Relaxed structures from a DFT study of Sc in place of Al paired with O in place of N at the 180° domain wall on (21-30) in wurtzite AlN

They can include metastable forms and reference structures, such as a clean host or a free molecule. Learned potentials proposed many of the starting structures, and made any amorphous part.

The defect with the wall at one place (Al161N161OSc, charge +1), relaxed in r2SCAN+rVV10:
324
Lattice="14.9181 0 0 0 8.2116 0 -0.0002 2.931 27.5021" pbc="T T T"
N 2.648 0.24 0.377
N 7.619 0.241 0.378
N 12.591 0.241 0.38
Al 4.562 0.251 0.38
Al 9.532 0.251 0.382
Al 14.506 0.252 0.382
N 0.161 1.982 0.716
Al 2.076 1.97 0.716
N 5.133 1.982 0.715
Al 7.048 1.971 0.718
N 10.104 1.982 0.718
Al 12.018 1.97 0.719
N 2.645 5.526 1.398
Al 4.565 5.528 1.404
N 7.616 5.527 1.401
Al 9.535 5.529 1.406
N 12.589 5.527 1.401
Al 14.509 5.529 1.404
N 0.175 7.277 1.71
Al 2.061 7.271 1.699
N 5.148 7.277 1.711
Al 7.033 7.272 1.702
N 10.119 7.278 1.714
Al 12.005 7.272 1.702
N 2.66 2.589 2.388
Al 4.55 2.587 2.381
N 7.631 2.589 2.391
Al 9.52 2.587 2.384
N 12.603 2.589 2.391
Al 14.494 2.587 2.379
N 0.174 4.339 2.727
Al 2.065 4.344 2.717
N 5.146 4.34 2.729
Al 7.037 4.345 2.721
N 10.118 4.34 2.732
Al 12.009 4.345 2.72
N 2.656 7.865 3.399
Al 4.553 7.867 3.401
N 7.628 7.865 3.403
Al 9.523 7.867 3.404
N 12.6 7.865 3.403
Al 14.497 7.866 3.398
N 0.17 1.412 3.735
Al 2.068 1.41 3.733
N 5.143 1.413 3.74
Al 7.04 1.411 3.74
N 10.114 1.413 3.745
Al 12.011 1.411 3.738
N 2.658 4.928 4.418
Al 4.554 4.929 4.417
N 7.629 4.929 4.422
Al 9.524 4.929 4.42
N 12.602 4.929 4.421
Al 14.498 4.927 4.413
N 0.171 6.686 4.748
Al 2.071 6.688 4.744
Al 12.013 6.689 4.748
N 5.144 6.688 4.754
Al 7.042 6.689 4.751
N 10.115 6.689 4.759
N 2.659 1.998 5.429
Al 4.557 1.998 5.426
N 7.63 1.998 5.437
Al 9.526 1.998 5.432
N 12.602 1.998 5.435
Al 14.499 1.997 5.417
N 0.172 3.752 5.768
Al 2.071 3.755 5.762
N 5.144 3.756 5.774
Al 7.041 3.757 5.769
N 10.116 3.757 5.778
Al 12.012 3.756 5.766
N 2.659 7.274 6.444
Al 4.558 7.275 6.441
Al 9.526 7.276 6.446
N 12.603 7.275 6.449
Al 14.5 7.272 6.43
N 7.63 7.276 6.452
N 0.174 0.819 6.769
Al 2.073 0.821 6.769
N 5.146 0.823 6.785
Al 7.042 0.824 6.782
N 10.115 0.824 6.793
Al 12.01 0.822 6.777
Al 14.5 4.338 7.449
N 2.659 4.341 7.463
Al 4.557 4.342 7.459
N 7.629 4.343 7.47
Al 9.525 4.344 7.463
N 12.604 4.342 7.466
N 0.174 6.096 7.787
Al 2.074 6.099 7.785
N 5.144 6.102 7.803
Al 7.041 6.103 7.799
N 10.115 6.104 7.81
Al 12.011 6.101 7.791
Al 14.499 1.408 8.439
N 2.662 1.409 8.468
Al 4.56 1.41 8.468
N 7.629 1.41 8.484
Al 9.525 1.411 8.479
N 12.603 1.41 8.479
N 0.174 3.158 8.81
Al 2.075 3.164 8.804
N 5.143 3.168 8.82
Al 7.041 3.17 8.817
N 10.115 3.171 8.825
Al 12.009 3.17 8.808
N 2.659 6.686 9.49
Al 4.561 6.688 9.49
N 7.626 6.69 9.502
Al 9.523 6.69 9.496
N 12.605 6.689 9.495
Al 14.501 6.68 9.46
N 0.18 8.443 9.793
Al 2.081 8.446 9.801
Al 12.006 8.446 9.816
N 5.14 8.451 9.834
Al 7.038 8.45 9.829
N 10.116 8.451 9.846
N 2.655 3.746 10.508
Al 14.499 3.742 10.484
Al 4.557 3.753 10.506
N 7.625 3.754 10.519
Al 9.521 3.758 10.51
N 12.606 3.755 10.51
N 0.18 5.496 10.816
Al 2.082 5.503 10.824
Al 7.035 5.513 10.846
Al 12.003 5.514 10.833
N 5.137 5.513 10.853
N 10.113 5.519 10.863
Al 14.496 9.068 11.419
N 2.652 9.044 11.509
Al 4.56 9.042 11.52
N 7.624 9.038 11.533
Al 9.513 9.038 11.535
N 12.632 9.037 11.526
N 0.169 2.567 11.883
Al 2.07 2.588 11.87
N 5.139 2.582 11.874
Al 7.034 2.585 11.877
N 10.119 2.578 11.866
Al 12.003 2.589 11.862
Al 14.491 6.047 12.47
N 2.656 6.091 12.534
Al 4.558 6.094 12.55
N 7.623 6.108 12.547
N 12.63 6.125 12.534
Al 9.506 6.116 12.555
O 0.219 7.789 12.621
Al 2.198 7.849 12.834
Al 12.006 7.857 12.831
N 5.1 7.856 12.863
Al 7.032 7.854 12.854
N 10.118 7.864 12.872
N 2.629 3.188 13.545
Al 4.553 3.194 13.548
N 7.627 3.186 13.547
Al 9.539 3.204 13.538
N 12.575 3.217 13.524
Al 14.485 3.26 13.539
Al 2.081 4.925 13.887
N 5.127 4.925 13.887
Al 7.046 4.917 13.883
N 10.101 4.942 13.878
Al 12.006 4.944 13.877
N 0.159 4.998 13.871
Sc 0.038 8.449 14.598
N 2.147 8.433 14.589
Al 5.224 8.464 14.648
N 7.14 8.454 14.63
Al 10.235 8.468 14.649
N 12.237 8.456 14.619
Al 2.722 1.967 14.98
N 4.638 1.978 14.977
Al 7.728 1.969 14.979
N 9.663 1.985 14.972
Al 12.653 2.048 14.997
N 14.567 2.144 15.016
Al 0.255 5.497 15.71
N 2.167 5.515 15.663
Al 5.228 5.531 15.671
N 7.151 5.533 15.655
Al 10.186 5.524 15.671
N 12.105 5.513 15.662
Al 12.667 7.243 16.031
Al 2.74 7.268 15.967
N 4.629 7.279 15.969
Al 7.736 7.279 15.963
N 9.638 7.29 15.968
N 14.541 7.191 16.103
Al 5.24 2.585 16.648
N 7.134 2.588 16.642
Al 0.272 2.608 16.702
N 2.157 2.582 16.656
Al 10.199 2.594 16.668
N 12.086 2.597 16.675
Al 2.759 4.34 16.999
N 4.648 4.34 16.989
Al 7.717 4.348 16.991
N 9.608 4.347 16.995
Al 12.693 4.35 17.013
N 14.583 4.34 17.035
Al 0.265 7.856 17.733
N 2.159 7.864 17.664
Al 5.237 7.866 17.671
N 7.137 7.864 17.656
Al 10.196 7.873 17.691
N 12.087 7.872 17.691
Al 2.754 9.62 18.018
N 4.65 9.625 18.004
Al 7.714 9.625 18.013
N 9.611 9.63 18.012
Al 12.688 9.626 18.028
N 14.587 9.62 18.02
Al 0.264 4.937 18.722
N 2.162 4.93 18.687
Al 5.236 4.929 18.693
N 7.13 4.929 18.683
Al 10.202 4.934 18.698
N 12.1 4.937 18.695
Al 2.752 6.689 19.029
N 4.649 6.691 19.018
Al 7.714 6.69 19.025
N 9.611 6.692 19.026
Al 12.69 6.693 19.049
N 14.588 6.689 19.067
Al 0.261 10.21 19.722
N 2.159 10.209 19.702
Al 5.235 10.21 19.706
N 7.13 10.211 19.699
Al 10.203 10.213 19.713
N 12.102 10.213 19.71
Al 2.749 3.757 20.047
N 4.645 3.757 20.038
Al 7.719 3.758 20.043
N 9.616 3.76 20.041
Al 12.691 3.76 20.054
N 14.59 3.755 20.053
Al 0.265 7.279 20.749
N 2.163 7.277 20.718
Al 5.235 7.278 20.72
N 7.131 7.278 20.714
Al 10.202 7.279 20.727
N 12.099 7.28 20.73
Al 2.75 9.037 21.063
N 4.647 9.037 21.054
Al 7.719 9.037 21.059
N 9.616 9.038 21.058
Al 12.692 9.038 21.07
N 14.59 9.037 21.067
Al 0.262 4.344 21.749
N 2.16 4.344 21.734
Al 5.235 4.343 21.736
N 7.132 4.344 21.731
Al 10.206 4.345 21.74
N 12.103 4.346 21.739
Al 2.751 6.103 22.076
N 4.648 6.103 22.068
Al 7.72 6.103 22.073
N 9.617 6.103 22.073
Al 12.693 6.104 22.084
N 14.591 6.101 22.086
N 7.133 9.623 22.749
Al 0.262 9.624 22.763
N 2.161 9.623 22.752
Al 5.235 9.623 22.754
Al 10.206 9.623 22.757
N 12.105 9.625 22.756
Al 2.752 3.171 23.088
N 4.648 3.171 23.085
Al 7.723 3.172 23.086
N 9.619 3.172 23.087
Al 12.695 3.172 23.092
N 14.592 3.171 23.093
Al 0.265 6.689 23.775
N 2.163 6.688 23.765
Al 5.238 6.69 23.764
N 7.134 6.688 23.763
Al 10.208 6.69 23.768
N 12.105 6.689 23.77
Al 2.754 8.445 24.102
N 4.65 8.447 24.103
Al 7.725 8.445 24.101
N 9.621 8.448 24.106
Al 12.697 8.446 24.106
N 14.594 8.447 24.109
Al 0.268 3.756 24.79
N 2.159 3.761 24.778
Al 5.241 3.756 24.784
N 7.131 3.761 24.776
Al 10.212 3.756 24.786
N 12.103 3.762 24.781
Al 2.757 5.513 25.122
N 4.647 5.511 25.115
Al 7.728 5.514 25.121
N 9.618 5.512 25.117
Al 12.7 5.514 25.126
N 14.591 5.511 25.122
Al 0.272 9.041 25.806
N 2.158 9.035 25.795
Al 5.245 9.04 25.802
N 7.13 9.035 25.794
Al 10.216 9.041 25.804
N 12.102 9.035 25.798
Al 2.743 10.783 26.1
N 4.662 10.785 26.106
Al 7.713 10.784 26.1
N 9.633 10.786 26.108
Al 12.685 10.784 26.102
N 14.606 10.785 26.109
Al 0.258 6.13 26.789
N 2.173 6.118 26.79
Al 5.231 6.13 26.786
N 7.146 6.118 26.79
Al 10.202 6.13 26.788
N 12.116 6.119 26.793
Al 2.746 7.849 27.123
Al 7.717 7.85 27.124
Al 12.689 7.849 27.125
N 4.66 7.86 27.128
N 9.631 7.86 27.13
N 14.603 7.86 27.13

The defect with the wall at one place (Al161N161OSc, charge +1), relaxed in r2SCAN+rVV10:
324
Lattice="14.9181 0 0 0 8.2116 0 -0.0002 2.931 27.5021" pbc="T T T"
N 2.647 0.24 0.377
N 7.618 0.24 0.377
N 12.59 0.241 0.379
Al 4.562 0.252 0.38
Al 9.532 0.251 0.381
Al 14.504 0.251 0.382
N 0.16 1.981 0.717
Al 2.075 1.97 0.717
N 5.133 1.983 0.715
Al 7.048 1.971 0.717
N 10.103 1.982 0.717
Al 12.017 1.97 0.719
N 2.644 5.527 1.399
Al 4.564 5.529 1.404
N 7.615 5.526 1.399
Al 9.535 5.528 1.405
N 12.587 5.527 1.401
Al 14.507 5.528 1.405
N 0.174 7.277 1.71
Al 2.06 7.271 1.699
N 5.147 7.278 1.711
Al 7.033 7.272 1.701
N 10.118 7.278 1.713
Al 12.003 7.272 1.702
N 2.658 2.59 2.388
Al 4.548 2.587 2.38
N 7.63 2.589 2.39
Al 9.519 2.587 2.384
N 12.601 2.589 2.392
Al 14.492 2.587 2.38
N 0.172 4.339 2.728
Al 2.063 4.344 2.717
N 5.145 4.34 2.728
Al 7.036 4.345 2.72
N 10.116 4.34 2.732
Al 12.007 4.345 2.721
N 2.654 7.866 3.399
Al 4.551 7.867 3.4
N 7.626 7.866 3.402
Al 9.521 7.867 3.404
N 12.598 7.865 3.403
Al 14.494 7.866 3.398
N 0.168 1.412 3.737
Al 2.066 1.411 3.733
N 5.141 1.413 3.74
Al 7.038 1.411 3.739
N 10.112 1.413 3.744
Al 12.009 1.411 3.739
N 2.655 4.929 4.417
Al 4.552 4.929 4.415
N 7.627 4.929 4.421
Al 9.522 4.929 4.42
N 12.599 4.928 4.422
Al 14.495 4.928 4.414
N 0.168 6.687 4.749
Al 2.067 6.689 4.742
Al 7.04 6.69 4.749
Al 12.01 6.689 4.748
N 5.141 6.689 4.753
N 10.112 6.69 4.758
N 2.656 1.999 5.428
Al 4.554 1.999 5.425
N 7.627 1.999 5.436
Al 9.523 1.998 5.431
N 12.599 1.997 5.437
Al 14.496 1.997 5.419
N 0.169 3.753 5.77
Al 2.067 3.756 5.761
N 5.141 3.757 5.772
Al 7.039 3.757 5.768
N 10.113 3.757 5.778
Al 12.009 3.756 5.768
N 2.656 7.276 6.442
Al 4.554 7.277 6.438
N 7.627 7.277 6.45
Al 9.523 7.276 6.445
N 12.599 7.275 6.45
Al 14.496 7.273 6.431
N 0.17 0.82 6.773
Al 2.068 0.823 6.767
N 5.143 0.824 6.783
Al 7.04 0.824 6.782
N 10.111 0.824 6.793
Al 12.007 0.822 6.781
N 2.655 4.343 7.461
Al 4.554 4.344 7.456
N 7.626 4.344 7.469
Al 9.522 4.344 7.464
N 12.599 4.341 7.47
Al 14.496 4.339 7.451
N 0.17 6.098 7.788
Al 2.068 6.101 7.782
N 5.14 6.103 7.799
Al 7.038 6.103 7.796
N 10.111 6.104 7.807
Al 12.006 6.101 7.793
Al 14.493 1.41 8.443
N 2.658 1.413 8.465
Al 4.557 1.413 8.465
N 7.625 1.411 8.483
Al 9.521 1.412 8.478
N 12.598 1.408 8.485
N 0.168 3.16 8.813
Al 2.069 3.167 8.801
N 5.14 3.171 8.818
Al 7.039 3.171 8.816
N 10.111 3.171 8.827
Al 12.005 3.169 8.815
N 2.655 6.69 9.485
Al 4.556 6.69 9.482
N 7.623 6.691 9.497
Al 9.518 6.689 9.493
N 12.6 6.688 9.495
Al 14.493 6.682 9.46
N 0.174 8.443 9.8
Al 2.075 8.45 9.796
Al 7.036 8.45 9.829
N 10.109 8.45 9.844
Al 12 8.444 9.828
N 5.137 8.45 9.829
Al 14.494 3.743 10.491
N 2.653 3.752 10.504
Al 4.557 3.757 10.503
N 7.622 3.758 10.518
Al 9.52 3.756 10.516
N 12.6 3.754 10.52
N 0.175 5.502 10.817
Al 2.076 5.507 10.816
N 5.135 5.519 10.846
Al 7.034 5.519 10.844
Al 11.997 5.518 10.838
N 10.107 5.519 10.858
Al 14.483 9.074 11.423
N 2.654 9.047 11.5
Al 4.564 9.05 11.507
N 7.606 9.033 11.534
Al 9.505 9.036 11.529
N 12.617 9.025 11.538
N 0.169 2.57 11.885
Al 2.074 2.593 11.858
N 5.134 2.59 11.869
Al 7.032 2.586 11.867
N 10.107 2.579 11.875
Al 12 2.583 11.87
Al 14.479 6.044 12.472
N 2.657 6.097 12.523
Al 4.56 6.091 12.539
N 7.609 6.112 12.546
Al 9.502 6.105 12.55
N 12.618 6.123 12.536
O 0.253 7.795 12.643
Al 2.167 7.848 12.811
N 5.097 7.867 12.888
Al 7.013 7.865 12.896
N 10.104 7.86 12.883
Al 11.983 7.864 12.895
N 2.662 3.188 13.55
Al 4.55 3.185 13.565
N 7.616 3.17 13.569
Al 9.509 3.176 13.576
N 12.605 3.182 13.56
Al 14.482 3.233 13.571
Al 2.084 4.935 13.874
N 5.118 4.929 13.88
Al 7.041 4.924 13.877
N 10.095 4.928 13.873
Al 12.009 4.929 13.873
N 0.159 4.995 13.863
N 2.494 8.454 14.547
Al 4.519 8.478 14.562
N 7.603 8.466 14.561
Al 9.525 8.482 14.562
N 12.592 8.451 14.562
Sc 14.691 8.461 14.57
N 5.086 1.993 14.905
Al 7.024 1.982 14.9
N 10.108 1.999 14.897
Al 12.024 1.986 14.901
Al 2.1 2.057 14.92
N 0.195 2.165 14.936
Al 0.255 5.489 15.701
N 2.164 5.501 15.66
Al 5.22 5.54 15.662
N 7.132 5.527 15.653
Al 10.198 5.53 15.661
N 12.117 5.511 15.651
Al 2.708 7.237 16.023
Al 12.679 7.24 16.019
N 4.612 7.275 15.983
Al 7.717 7.252 15.999
N 9.63 7.265 15.99
N 14.591 7.185 16.114
Al 0.281 2.619 16.744
N 2.203 2.593 16.706
Al 5.214 2.6 16.696
N 7.131 2.594 16.668
Al 10.2 2.595 16.686
N 12.122 2.589 16.675
Al 2.768 4.344 17.012
Al 7.723 4.34 16.983
N 9.611 4.345 16.985
Al 12.698 4.335 16.997
N 14.585 4.339 17.032
N 4.646 4.357 16.993
Al 0.268 7.853 17.742
N 2.156 7.866 17.688
Al 5.234 7.869 17.668
N 7.123 7.867 17.661
Al 10.21 7.869 17.67
N 12.101 7.869 17.678
Al 2.762 9.619 18.034
N 4.647 9.619 18.016
Al 7.719 9.626 18.003
N 9.612 9.622 18.004
Al 12.699 9.625 18.013
N 14.596 9.616 18.024
Al 0.263 4.94 18.724
N 2.161 4.936 18.695
Al 5.245 4.937 18.697
N 7.138 4.932 18.679
Al 10.207 4.935 18.69
N 12.104 4.932 18.684
Al 2.755 6.689 19.048
N 4.65 6.695 19.022
Al 7.721 6.692 19.026
N 9.618 6.695 19.02
Al 12.69 6.689 19.043
N 14.588 6.687 19.074
Al 0.264 10.209 19.73
N 2.161 10.208 19.714
Al 5.242 10.209 19.714
N 7.136 10.209 19.698
Al 10.209 10.208 19.706
N 12.107 10.207 19.703
N 4.649 3.758 20.036
Al 7.724 3.758 20.039
N 9.622 3.758 20.034
Al 12.691 3.757 20.046
Al 2.751 3.757 20.052
N 14.592 3.754 20.052
N 2.163 7.279 20.73
Al 5.239 7.279 20.723
N 7.135 7.278 20.713
Al 10.206 7.277 20.722
N 12.102 7.278 20.725
Al 0.265 7.277 20.755
Al 2.753 9.037 21.072
N 4.65 9.037 21.059
Al 7.724 9.037 21.058
N 9.62 9.037 21.055
Al 12.692 9.036 21.065
N 14.591 9.036 21.071
Al 0.263 4.343 21.749
N 2.162 4.345 21.737
Al 5.239 4.343 21.737
N 7.136 4.343 21.727
Al 10.209 4.343 21.735
N 12.106 4.344 21.733
Al 2.754 6.102 22.083
N 4.65 6.102 22.07
Al 7.723 6.103 22.072
N 9.62 6.102 22.069
Al 12.694 6.102 22.081
N 14.592 6.099 22.089
N 7.136 9.623 22.749
Al 0.263 9.623 22.767
N 2.162 9.624 22.758
Al 5.238 9.623 22.757
Al 10.208 9.623 22.755
N 12.106 9.623 22.754
Al 2.754 3.171 23.091
N 4.65 3.171 23.085
Al 7.726 3.171 23.084
N 9.621 3.172 23.084
Al 12.696 3.171 23.089
N 14.593 3.171 23.094
Al 0.266 6.688 23.777
N 2.164 6.687 23.77
Al 5.24 6.689 23.765
N 7.136 6.687 23.762
Al 10.21 6.689 23.765
N 12.106 6.687 23.768
Al 2.755 8.444 24.107
N 4.651 8.446 24.105
Al 7.727 8.445 24.1
N 9.622 8.447 24.104
Al 12.698 8.444 24.105
N 14.595 8.445 24.111
Al 0.268 3.756 24.79
N 2.159 3.761 24.78
Al 5.242 3.756 24.784
N 7.133 3.76 24.775
Al 10.213 3.756 24.784
N 12.104 3.76 24.779
Al 2.758 5.513 25.125
N 4.648 5.511 25.115
Al 7.729 5.513 25.12
N 9.619 5.511 25.116
Al 12.7 5.513 25.125
N 14.591 5.51 25.123
Al 0.272 9.04 25.808
N 2.158 9.034 25.797
Al 5.246 9.04 25.803
N 7.131 9.034 25.793
Al 10.216 9.04 25.803
N 12.102 9.034 25.797
Al 2.743 10.783 26.101
N 4.662 10.785 26.106
Al 7.714 10.784 26.099
N 9.634 10.786 26.107
Al 12.685 10.783 26.101
N 14.606 10.785 26.11
Al 0.258 6.13 26.791
N 2.173 6.118 26.792
Al 5.232 6.13 26.786
N 7.146 6.118 26.789
Al 10.202 6.13 26.787
N 12.116 6.118 26.792
Al 2.745 7.849 27.124
Al 7.717 7.849 27.123
Al 12.688 7.849 27.125
N 4.66 7.86 27.128
N 9.631 7.86 27.129
N 14.603 7.859 27.131

The defect with the wall at one place (Al161N161OSc, charge +1), relaxed in r2SCAN+rVV10:
324
Lattice="14.9181 0 0 0 8.2116 0 -0.0002 2.931 27.5021" pbc="T T T"
N 2.648 0.24 0.377
N 7.62 0.24 0.377
N 12.591 0.24 0.378
Al 4.562 0.252 0.381
Al 9.534 0.252 0.382
Al 14.505 0.251 0.381
N 0.16 1.982 0.716
Al 2.075 1.97 0.717
N 5.133 1.983 0.716
Al 7.048 1.97 0.718
N 10.104 1.983 0.718
Al 12.019 1.97 0.718
N 2.644 5.527 1.399
Al 4.564 5.529 1.404
N 7.616 5.526 1.399
Al 9.536 5.529 1.405
N 12.588 5.526 1.4
Al 14.508 5.528 1.404
N 0.173 7.277 1.71
Al 2.06 7.271 1.699
N 5.147 7.278 1.711
Al 7.033 7.272 1.701
N 10.118 7.278 1.714
Al 12.004 7.271 1.701
N 2.658 2.589 2.389
Al 4.548 2.587 2.381
N 7.63 2.589 2.391
Al 9.52 2.587 2.384
N 12.602 2.589 2.392
Al 14.492 2.587 2.38
N 0.171 4.339 2.728
Al 2.063 4.344 2.717
N 5.145 4.34 2.728
Al 7.036 4.345 2.72
N 10.116 4.34 2.731
Al 12.007 4.345 2.72
N 2.653 7.865 3.4
Al 4.55 7.867 3.401
N 7.626 7.865 3.402
Al 9.521 7.867 3.404
N 12.598 7.865 3.403
Al 14.494 7.866 3.399
N 0.167 1.412 3.738
Al 2.065 1.411 3.734
N 5.14 1.413 3.74
Al 7.037 1.411 3.739
N 10.112 1.413 3.745
Al 12.008 1.411 3.739
N 2.654 4.929 4.417
Al 4.55 4.929 4.415
N 7.626 4.929 4.421
Al 9.521 4.929 4.419
N 12.598 4.928 4.422
Al 14.494 4.928 4.414
Al 2.066 6.689 4.744
Al 7.038 6.69 4.749
Al 12.009 6.689 4.749
N 0.167 6.687 4.75
N 5.14 6.689 4.753
N 10.111 6.689 4.758
N 2.654 1.998 5.43
Al 4.552 1.998 5.426
N 7.626 1.998 5.436
Al 9.522 1.998 5.431
N 12.597 1.997 5.437
Al 14.494 1.997 5.42
N 0.167 3.753 5.77
Al 2.065 3.756 5.761
N 5.139 3.756 5.772
Al 7.037 3.757 5.767
N 10.111 3.757 5.777
Al 12.008 3.756 5.768
N 2.653 7.275 6.444
Al 4.552 7.276 6.439
N 7.624 7.276 6.45
Al 9.521 7.276 6.445
Al 14.494 7.273 6.433
N 12.597 7.275 6.45
N 0.167 0.82 6.776
Al 2.066 0.822 6.769
N 5.139 0.823 6.784
Al 7.037 0.824 6.781
N 10.11 0.824 6.793
Al 12.005 0.822 6.781
N 2.652 4.342 7.461
Al 4.551 4.343 7.455
N 7.623 4.344 7.467
Al 9.52 4.344 7.462
N 12.597 4.342 7.469
Al 14.493 4.34 7.451
N 0.167 6.098 7.792
Al 2.066 6.101 7.785
N 5.137 6.103 7.8
Al 7.035 6.103 7.796
N 10.109 6.104 7.808
Al 12.004 6.101 7.794
Al 14.491 1.41 8.447
N 2.653 1.411 8.469
Al 4.552 1.412 8.466
N 7.622 1.41 8.483
Al 9.518 1.411 8.478
N 12.596 1.408 8.486
N 0.165 3.161 8.813
Al 2.065 3.167 8.801
N 5.136 3.17 8.816
Al 7.034 3.17 8.813
N 10.109 3.17 8.824
Al 12.003 3.169 8.813
N 2.65 6.689 9.488
Al 4.551 6.689 9.483
N 7.619 6.69 9.498
Al 9.515 6.69 9.494
N 12.596 6.688 9.498
Al 14.49 6.682 9.464
N 0.171 8.442 9.807
Al 2.073 8.448 9.803
N 5.131 8.45 9.831
Al 7.029 8.449 9.828
Al 11.998 8.445 9.827
N 10.106 8.451 9.844
Al 14.491 3.745 10.49
N 2.648 3.752 10.503
Al 4.55 3.756 10.5
N 7.619 3.758 10.513
Al 9.515 3.755 10.511
N 12.598 3.755 10.518
N 0.171 5.504 10.825
Al 2.074 5.508 10.824
N 5.129 5.516 10.845
Al 7.028 5.516 10.844
Al 11.996 5.517 10.842
N 10.105 5.517 10.858
Al 14.484 9.072 11.432
N 2.645 9.044 11.51
Al 4.559 9.045 11.514
N 7.6 9.037 11.532
Al 9.496 9.038 11.528
N 12.614 9.027 11.541
N 0.165 2.573 11.88
Al 2.072 2.595 11.86
N 5.128 2.59 11.865
Al 7.025 2.59 11.861
N 10.103 2.582 11.871
Al 11.996 2.588 11.868
Al 14.479 6.044 12.481
N 2.648 6.093 12.53
Al 4.559 6.092 12.537
N 7.599 6.104 12.544
Al 9.494 6.103 12.542
N 12.61 6.122 12.543
O 0.243 7.805 12.678
Al 2.169 7.849 12.832
N 5.096 7.866 12.89
Al 7.012 7.863 12.885
N 10.078 7.862 12.881
Al 11.953 7.862 12.875
N 2.658 3.188 13.549
Al 4.551 3.175 13.562
N 7.609 3.174 13.559
Al 9.5 3.174 13.567
N 12.596 3.187 13.558
Al 14.482 3.223 13.564
Al 2.071 4.938 13.909
N 5.134 4.929 13.899
Al 7.023 4.929 13.907
N 10.101 4.935 13.897
Al 11.988 4.939 13.912
N 0.171 4.99 13.886
N 2.565 8.447 14.566
N 7.609 8.448 14.576
N 12.523 8.449 14.57
Al 4.516 8.458 14.595
Al 9.501 8.458 14.594
Sc 14.567 8.458 14.59
Al 2.103 2.041 14.909
N 5.093 1.99 14.9
Al 7.032 1.986 14.889
N 10.074 2 14.895
Al 11.984 2.003 14.888
N 0.194 2.141 14.919
N 2.657 5.519 15.577
Al 4.572 5.539 15.581
N 7.594 5.532 15.577
Al 9.51 5.546 15.579
N 12.587 5.528 15.577
Al 14.498 5.513 15.61
N 5.1 7.286 15.92
Al 7.031 7.268 15.916
N 10.079 7.275 15.922
Al 11.986 7.253 15.924
N 0.2 7.189 16.027
Al 2.1 7.237 15.966
Al 0.287 2.625 16.724
N 2.2 2.59 16.694
Al 5.228 2.599 16.688
N 7.138 2.583 16.663
Al 10.186 2.599 16.683
N 12.106 2.581 16.666
Al 2.765 4.323 17.035
N 4.673 4.336 17.016
Al 7.706 4.316 17.018
N 9.623 4.334 17.007
Al 12.675 4.31 17.027
N 14.591 4.326 17.041
N 2.205 7.88 17.718
Al 5.224 7.876 17.715
N 7.141 7.869 17.689
Al 10.191 7.876 17.71
N 12.115 7.868 17.689
Al 0.286 7.866 17.765
Al 2.778 9.624 18.03
N 4.656 9.628 18.018
Al 7.724 9.617 18.003
N 9.61 9.625 18.008
Al 12.703 9.614 18
N 14.599 9.618 18.008
Al 0.27 4.941 18.705
N 2.164 4.941 18.692
Al 5.252 4.934 18.696
N 7.138 4.934 18.688
Al 10.21 4.936 18.686
N 12.101 4.936 18.688
Al 2.769 6.691 19.048
N 4.655 6.686 19.035
Al 7.726 6.692 19.025
N 9.617 6.689 19.027
Al 12.697 6.693 19.029
N 14.591 6.687 19.058
Al 0.268 10.215 19.721
N 2.165 10.215 19.71
Al 5.248 10.216 19.718
N 7.141 10.211 19.699
Al 10.214 10.213 19.708
N 12.114 10.209 19.693
N 4.652 3.761 20.042
Al 7.731 3.757 20.046
N 9.626 3.76 20.038
Al 12.697 3.757 20.046
N 14.596 3.76 20.046
Al 2.756 3.76 20.054
Al 0.269 7.277 20.748
N 2.166 7.278 20.73
Al 5.247 7.278 20.733
N 7.141 7.277 20.718
Al 10.213 7.277 20.726
N 12.108 7.276 20.719
Al 2.755 9.038 21.067
N 4.653 9.037 21.058
Al 7.729 9.037 21.058
N 9.627 9.037 21.053
Al 12.696 9.036 21.058
N 14.596 9.037 21.061
Al 0.266 4.344 21.744
N 2.164 4.347 21.737
Al 5.242 4.345 21.74
N 7.139 4.345 21.732
Al 10.213 4.344 21.736
N 12.11 4.344 21.732
Al 2.756 6.104 22.084
N 4.653 6.103 22.075
Al 7.728 6.103 22.075
N 9.625 6.102 22.072
Al 12.697 6.103 22.077
N 14.595 6.101 22.083
N 7.139 9.623 22.749
N 12.111 9.623 22.749
Al 0.266 9.624 22.76
N 2.165 9.624 22.755
Al 5.241 9.623 22.757
Al 10.213 9.623 22.754
Al 2.756 3.172 23.09
N 4.652 3.172 23.087
Al 7.729 3.171 23.086
N 9.625 3.171 23.085
Al 12.7 3.171 23.087
N 14.597 3.171 23.09
Al 0.268 6.689 23.774
N 2.166 6.688 23.77
Al 5.243 6.69 23.769
N 7.139 6.687 23.765
Al 10.213 6.689 23.766
N 12.11 6.687 23.766
Al 2.757 8.446 24.105
N 4.653 8.447 24.105
Al 7.73 8.445 24.101
N 9.626 8.447 24.103
Al 12.701 8.445 24.101
N 14.597 8.447 24.107
Al 0.27 3.756 24.788
N 2.161 3.761 24.779
Al 5.244 3.756 24.786
N 7.135 3.76 24.776
Al 10.216 3.756 24.784
N 12.107 3.76 24.777
Al 2.76 5.513 25.125
N 4.649 5.511 25.117
Al 7.732 5.513 25.122
N 9.621 5.511 25.116
Al 12.703 5.513 25.123
N 14.593 5.511 25.12
Al 0.273 9.041 25.805
N 2.159 9.035 25.796
Al 5.247 9.041 25.804
N 7.133 9.034 25.794
Al 10.219 9.04 25.803
N 12.105 9.034 25.794
Al 2.744 10.783 26.101
N 4.664 10.786 26.107
Al 7.716 10.784 26.1
N 9.636 10.786 26.107
Al 12.687 10.783 26.1
N 14.607 10.785 26.108
Al 0.259 6.13 26.789
N 2.174 6.118 26.792
Al 5.233 6.13 26.788
N 7.148 6.118 26.79
Al 10.204 6.13 26.788
N 12.118 6.117 26.791
Al 2.746 7.849 27.123
Al 7.719 7.849 27.123
Al 12.689 7.849 27.123
N 4.66 7.86 27.129
N 9.633 7.861 27.129
N 14.604 7.86 27.129
